Relaxed crystal structures

Hg3CrO6 (P-1), relaxed in r2SCAN+rVV10:
{"group": "P-1", "cell": {"a": 6.564, "b": 6.961, "c": 7.329, "alpha": 86, "beta": 95.87, "gamma": 64.61}, "sites": [["Hg", "2i", 0.2687, 0.1938, 0.3335], ["Hg", "2i", 0.2699, 0.682, 0.338], ["Hg", "2i", 0.2297, 0.8242, 0.8283], ["Cr", "2i", 0.2645, 0.3009, 0.8316], ["O", "2i", 0.094, 0.0075, 0.3226], ["O", "2i", -0.1408, 0.471, 0.3042], ["O", "2i", 0.0904, 0.2693, -0.0406], ["O", "2i", 0.4962, 0.2936, 0.9576], ["O", "2i", 0.341, 0.1079, 0.6991], ["O", "2i", 0.4578, 0.3604, 0.358]]}

Cd3CrO6 (P-1), relaxed in r2SCAN+rVV10:
{"group": "P-1", "cell": {"a": 6.509, "b": 6.96, "c": 6.557, "alpha": 86.79, "beta": 89.35, "gamma": 62.55}, "sites": [["Cd", "2i", 0.3076, 0.1754, 0.2825], ["Cd", "2i", 0.2975, 0.6864, 0.3711], ["Cd", "2i", 0.217, 0.8215, 0.8754], ["Cr", "2i", 0.1802, 0.3378, 0.7792], ["O", "2i", 0.1587, -0.0191, 0.1821], ["O", "2i", -0.111, 0.4307, 0.3535], ["O", "2i", -0.0545, 0.3551, -0.111], ["O", "2i", 0.3874, 0.2855, 0.9451], ["O", "2i", 0.277, 0.1269, 0.6336], ["O", "2i", 0.5125, 0.3352, 0.343]]}

Zn3CrO6 (P-1), relaxed in r2SCAN+rVV10:
{"group": "P-1", "cell": {"a": 6.091, "b": 6.568, "c": 6.723, "alpha": 85.29, "beta": 104.06, "gamma": 63.1}, "sites": [["Zn", "2i", 0.2351, 0.1877, 0.3045], ["Zn", "2i", 0.2203, 0.6951, 0.2313], ["Zn", "2i", 0.2523, 0.8296, 0.6654], ["Cr", "2i", 0.3069, 0.2938, 0.8239], ["O", "2i", 0.1049, -0.0282, 0.334], ["O", "2i", -0.139, 0.4372, 0.3187], ["O", "2i", 0.1353, 0.2543, -0.0353], ["O", "2i", 0.589, 0.2521, 0.9704], ["O", "2i", 0.362, 0.1041, 0.6697], ["O", "2i", 0.4, 0.3724, 0.3291]]}

Hg3WO6 (P-1), relaxed in r2SCAN+rVV10:
{"group": "P-1", "cell": {"a": 6.507, "b": 7.097, "c": 7.385, "alpha": 84.86, "beta": 90.02, "gamma": 62.34}, "sites": [["Hg", "2i", 0.2894, 0.1495, 0.3512], ["Hg", "2i", 0.2888, 0.6481, 0.3411], ["Hg", "2i", 0.2268, 0.8293, 0.8174], ["W", "2i", 0.2019, 0.3533, 0.8588], ["O", "2i", 0.1303, -0.0273, 0.2923], ["O", "2i", -0.1486, 0.4382, 0.3178], ["O", "2i", -0.0503, 0.3552, -0.0262], ["O", "2i", 0.4675, 0.2726, 0.9858], ["O", "2i", 0.2671, 0.1391, 0.7235], ["O", "2i", 0.4645, 0.3209, 0.3842]]}

Hg3MoO6 (P-1), relaxed in r2SCAN+rVV10:
{"group": "P-1", "cell": {"a": 6.464, "b": 7.076, "c": 7.456, "alpha": 81.89, "beta": 88.64, "gamma": 63.79}, "sites": [["Hg", "2i", 0.2863, 0.1588, 0.3506], ["Hg", "2i", 0.2875, 0.6588, 0.3412], ["Hg", "2i", 0.2337, 0.806, 0.8138], ["Mo", "2i", 0.2069, 0.3273, 0.8522], ["O", "2i", 0.1243, -0.019, 0.3024], ["O", "2i", -0.141, 0.4504, 0.3184], ["O", "2i", -0.0402, 0.3362, -0.0273], ["O", "2i", 0.456, 0.2718, 0.9844], ["O", "2i", 0.283, 0.1162, 0.724], ["O", "2i", 0.4626, 0.3335, 0.3781]]}

Hg3WO6 (P-1), relaxed in r2SCAN+rVV10:
{"group": "P-1", "cell": {"a": 7.227, "b": 7.148, "c": 7.493, "alpha": 79.41, "beta": 109.15, "gamma": 61.58}, "sites": [["Hg", "2i", 0.2288, 0.2254, 0.2661], ["Hg", "2i", 0.2328, 0.7284, 0.2571], ["Hg", "2i", 0.2686, 0.7968, 0.7239], ["W", "2i", 0.2456, 0.326, 0.7326], ["O", "2i", 0.0312, 0.0779, 0.2198], ["O", "2i", -0.0916, 0.3905, 0.4785], ["O", "2i", 0.1074, 0.3112, -0.1118], ["O", "2i", 0.4947, 0.3115, 0.9029], ["O", "2i", 0.3831, 0.0728, 0.6829], ["O", "2i", 0.4361, 0.3639, 0.3371]]}
